Relaxed structures: NaLi4NBr2

One point defect at a time was put into NaLi4NBr2: Li vacancy (6-fold site); Na vacancy. The perfect cell has 32 atoms. Its lattice was held, and the atoms relaxed.

A neutral Li vacancy (6-fold site) in NaLi4NBr2 (R-3m), 32-atom cell, spin-polarized, relaxed in r2SCAN:
{"group": "R3m", "cell": {"a": 7.641, "c": 31.363}, "sites": [["Br", "3a", 0, 0, 0.2722], ["Br", "3a", 0, 0, 0.7235], ["Br", "9b", 0.1668, 0.3336, 0.06], ["Br", "9b", 0.167, 0.334, 0.6077], ["Li", "3a", 0, 0, 0.4404], ["Li", "3a", 0, 0, 0.5617], ["Li", "3a", 0, 0, 0.8309], ["Li", "9b", 0.0091, 0.5046, 0.5601], ["Li", "9b", 0.0128, 0.5064, 0.4387], ["Li", "9b", 0.0164, 0.5082, 0.1687], ["Li", "9b", 0.0935, 0.5467, 0.8315], ["N", "3a", 0, 0, 0.5011], ["N", "9b", 0.0171, 0.5086, 0.4994], ["Na", "3a", 0, 0, 0.0009], ["Na", "9b", 0.0049, 0.5024, 0.9995]]}

A neutral Li vacancy (6-fold site) in NaLi4NBr2 (R-3m), 32-atom cell, spin-polarized, relaxed in PBEsol:
{"group": "R3m", "cell": {"a": 7.59, "c": 31.316}, "sites": [["Br", "3a", 0, 0, 0.2714], ["Br", "3a", 0, 0, 0.7236], ["Br", "9b", 0.1668, 0.3336, 0.0605], ["Br", "9b", 0.167, 0.3341, 0.6074], ["Li", "3a", 0, 0, 0.4405], ["Li", "3a", 0, 0, 0.5617], ["Li", "3a", 0, 0, 0.8309], ["Li", "9b", 0.0099, 0.5049, 0.5601], ["Li", "9b", 0.0133, 0.5067, 0.4386], ["Li", "9b", 0.0174, 0.5087, 0.1686], ["Li", "9b", 0.092, 0.546, 0.8315], ["N", "3a", 0, 0, 0.5011], ["N", "9b", 0.018, 0.509, 0.4994], ["Na", "3a", 0, 0, 0.001], ["Na", "9b", 0.0056, 0.5028, 0.9994]]}

A neutral Na vacancy in NaLi4NBr2 (R-3m), 32-atom cell, spin-polarized, relaxed in r2SCAN:
{"group": "R-3m", "cell": {"a": 7.641, "c": 31.363}, "sites": [["Br", "6c", 0, 0, 0.2725], ["Br", "18h", 0.0009, 0.5005, 0.2708], ["Li", "6c", 0, 0, 0.1772], ["Li", "6c", 0, 0, 0.4377], ["Li", "18h", 0.0016, 0.5008, 0.1783], ["Li", "18h", 0.0036, 0.5018, 0.5622], ["N", "3b", 0, 0, 0.5], ["N", "9d", 0, 0.5, 0.5], ["Na", "9e", 0, 0.5, 0]]}

A neutral Na vacancy in NaLi4NBr2 (R-3m), 32-atom cell, spin-polarized, relaxed in PBEsol:
{"group": "R-3m", "cell": {"a": 7.59, "c": 31.316}, "sites": [["Br", "6c", 0, 0, 0.2721], ["Br", "18h", 0.0006, 0.5003, 0.2706], ["Li", "6c", 0, 0, 0.1773], ["Li", "6c", 0, 0, 0.4377], ["Li", "18h", 0.0018, 0.5009, 0.1785], ["Li", "18h", 0.0033, 0.5017, 0.5621], ["N", "3b", 0, 0, 0.5], ["N", "9d", 0, 0.5, 0.5], ["Na", "9e", 0, 0.5, 0]]}
